Relaxed structures: Im-3m K(100) on F-43m GaP(100)

1 cell of K(100) on 2 of GaP(100), with [010] along [001]; the film is strained by +2.5% and +2.5% in the plane and −2.9% along its normal. The learned potential PET-MAD placed the film on the substrate, for up to three pairs of terminations. DFT then relaxed up to 6 Å on each side of the interface, with the rest of the substrate held and the rest of the film rigid, and the same atoms of each slab alone.

The interface (Ga14K5P14), relaxed in r2SCAN+rVV10:
33
Lattice="3.8427 3.8427 0 -3.8427 3.8427 0 0 0 44.8" pbc="T T F"
P -1.919 3.831 7.211
Ga -3.376 3.841 8.904
Ga -0.467 3.842 8.909
P 0.002 1.92 10.186
P 0 5.765 10.186
Ga 1.923 1.947 11.566
Ga 1.922 5.737 11.565
P -1.922 3.842 12.909
P 1.921 3.842 12.935
Ga 0 0 14.275
Ga 0 3.843 14.275
P 0 1.921 15.633
P 0 5.764 15.633
Ga -1.921 1.921 16.992
Ga 1.921 1.921 16.992
P -1.921 3.843 18.351
P 1.921 3.843 18.351
Ga 0 0 19.709
Ga 0 3.843 19.709
P 0.002 5.764 21.032
P -0.006 1.922 21.102
Ga -1.879 5.764 22.418
Ga 1.874 5.765 22.439
P 1.916 3.832 23.812
P -1.927 3.854 23.812
Ga -0.008 0.643 24.958
Ga -0.008 3.199 24.957
P -0.099 1.922 26.885
K -0.621 5.762 27.022
K -0.676 1.918 29.942
K -0.686 5.762 32.624
K -0.685 1.914 35.196
K -0.684 5.761 37.769

The strained slab of Im-3m K(100) alone (K5), relaxed in r2SCAN+rVV10:
5
Lattice="3.8427 3.8427 0 -3.8427 3.8427 0 0 0 24" pbc="T T F"
K -0.643 5.76 6.899
K -0.662 1.919 9.476
K -0.677 5.766 11.956
K -0.676 1.917 14.528
K -0.676 5.764 17.101

The interface (Ga14K5P14), relaxed in r2SCAN+rVV10:
33
Lattice="3.8427 3.8427 0 -3.8427 3.8427 0 0 0 40.96" pbc="T T F"
Ga 1.922 1.923 6.717
P -1.916 3.591 6.848
P 1.925 4.096 6.848
Ga -3.838 3.842 8.295
Ga 0.003 3.841 8.296
P 0.007 1.92 9.68
P -0.002 5.763 9.678
Ga -1.92 1.922 11.027
Ga -1.917 5.763 11.034
P -1.921 3.843 12.388
P 1.921 3.843 12.388
Ga 0 0 13.746
Ga 0 3.843 13.746
P 0 1.921 15.105
P 0 5.764 15.105
Ga -1.921 1.921 16.464
Ga 1.921 1.921 16.464
P -1.921 3.843 17.822
P 1.921 3.843 17.822
Ga -0.001 3.854 19.181
Ga 0.001 7.669 19.181
P 0.003 1.918 20.518
P -0.001 5.762 20.561
Ga -1.884 1.922 21.906
Ga 1.885 1.935 21.915
P -2.03 3.816 23.337
P 2.016 3.837 23.354
Ga -0.022 4.779 24.087
K 0.03 1.909 24.86
K 0.293 6.91 26.462
K 0.295 3.437 29.125
K 0.296 7.274 31.698
K 0.296 3.436 34.271
